Relaxed crystal structures

KIn(OH)4 (I-4), relaxed in r2SCAN:
{"group": "I-4", "cell": {"a": 6.367, "c": 7.286}, "sites": [["In", "2a", 0, 0, 0], ["K", "2b", 0, 0, 0.5], ["O", "8g", 0.2339, 0.0879, 0.178], ["H", "8g", 0.2941, -0.0447, 0.2227]]}

KIn(OH)4 (C2), relaxed in r2SCAN:
{"group": "C2", "cell": {"a": 9.897, "b": 3.364, "c": 7.008, "beta": 119.12}, "sites": [["In", "2a", 0, 0, 0], ["K", "2b", 0, 0.0215, 0.5], ["O", "4c", 0.2212, 0.0099, 0.2877], ["O", "4c", 0.9377, 0.5061, 0.1446], ["H", "4c", 0.218, 0.2529, 0.3594], ["H", "4c", 0.8403, 0.5145, 0.1489]]}

RbIn(OH)4 (C2), relaxed in r2SCAN:
{"group": "C2", "cell": {"a": 9.849, "b": 3.377, "c": 7.287, "beta": 113.91}, "sites": [["In", "2a", 0, 0, 0], ["Rb", "2b", 0, 0.0211, 0.5], ["O", "4c", 0.207, 0.0254, 0.2603], ["O", "4c", 0.9343, 0.5068, 0.1384], ["H", "4c", 0.2033, 0.2959, 0.3014], ["H", "4c", 0.8377, 0.5146, 0.1489]]}

CsIn(OH)4 (C2), relaxed in r2SCAN:
{"group": "C2", "cell": {"a": 9.919, "b": 3.451, "c": 7.641, "beta": 112.01}, "sites": [["In", "2a", 0, 0, 0], ["Cs", "2b", 0, 0.0274, 0.5], ["O", "4c", 0.2005, 0.0339, 0.2412], ["O", "4c", 0.9333, 0.5084, 0.1289], ["H", "4c", 0.198, 0.3071, 0.2675], ["H", "4c", 0.8378, 0.5149, 0.1404]]}

RbIn(OH)4 (C2), relaxed in PBEsol:
{"group": "C2", "cell": {"a": 9.796, "b": 3.349, "c": 7.187, "beta": 109.72}, "sites": [["In", "2a", 0, 0, 0], ["Rb", "2b", 0, 0.011, 0.5], ["O", "4c", 0.2021, 0.0332, 0.2466], ["O", "4c", 0.9362, 0.5065, 0.149], ["H", "4c", 0.1987, 0.3161, 0.2791], ["H", "4c", 0.8355, 0.5143, 0.1607]]}

NaIn(OH)4 (P1), relaxed in PBEsol:
{"group": "P1", "cell": {"a": 5.208, "b": 3.294, "c": 6.394, "alpha": 101.48, "beta": 69.45, "gamma": 76.24}, "sites": [["In", "1a", 0, 0, 0], ["Na", "1a", 0.6485, 0.5349, 0.5453], ["O", "1a", 0.1562, 0.0586, 0.275], ["O", "1a", 0.8525, 0.9651, 0.7311], ["O", "1a", 0.7136, 0.6928, 0.1969], ["O", "1a", 0.3011, 0.3182, 0.821], ["H", "1a", 0.512, 0.7944, 0.2019], ["H", "1a", 0.4885, 0.2353, 0.8399], ["H", "1a", 0.1843, 0.3449, 0.3003], ["H", "1a", 0.993, 0.0233, 0.6]]}

NaIn(OH)4 (P1), relaxed in r2SCAN:
{"group": "P1", "cell": {"a": 5.338, "b": 3.292, "c": 6.342, "alpha": 101.86, "beta": 69.77, "gamma": 76.27}, "sites": [["In", "1a", 0, 0, 0], ["Na", "1a", 0.664, 0.5134, 0.553], ["O", "1a", 0.162, 0.0524, 0.2679], ["O", "1a", 0.8566, 0.9689, 0.7304], ["O", "1a", 0.7207, 0.6953, 0.2021], ["O", "1a", 0.2963, 0.3164, 0.8195], ["H", "1a", 0.5309, 0.7848, 0.2023], ["H", "1a", 0.4587, 0.2556, 0.8602], ["H", "1a", 0.1894, 0.335, 0.2984], ["H", "1a", 1.002, 0.0013, 0.5978]]}

SrInO(OH)3 (P1), relaxed in PBEsol:
{"group": "P1", "cell": {"a": 5.807, "b": 3.291, "c": 6.361, "alpha": 103.88, "beta": 68.84, "gamma": 76.33}, "sites": [["In", "1a", 0, 0, 0], ["Sr", "1a", 0.6104, 0.5582, 0.6098], ["O", "1a", 0.1057, 0.1191, 0.2968], ["O", "1a", 0.8449, 1.0237, 0.7434], ["O", "1a", 0.6949, 0.8031, 0.2403], ["O", "1a", 0.2563, 0.3132, 0.8255], ["H", "1a", 0.5341, 0.8534, 0.2154], ["H", "1a", 0.1654, 0.3721, 0.2895], ["H", "1a", 0.0002, 0.0262, 0.6113]]}

TlIn(OH)4 (C2), relaxed in PBEsol:
{"group": "C2", "cell": {"a": 10.091, "b": 3.302, "c": 7.007, "beta": 96.89}, "sites": [["In", "2a", 0, 0, 0], ["Tl", "2b", 0, -0.0926, 0.5], ["O", "4c", 0.1722, 0.0278, 0.216], ["O", "4c", 0.9235, 0.5025, 0.16], ["H", "4c", 0.1776, 0.3173, 0.2466], ["H", "4c", 0.8226, 0.4986, 0.1657]]}
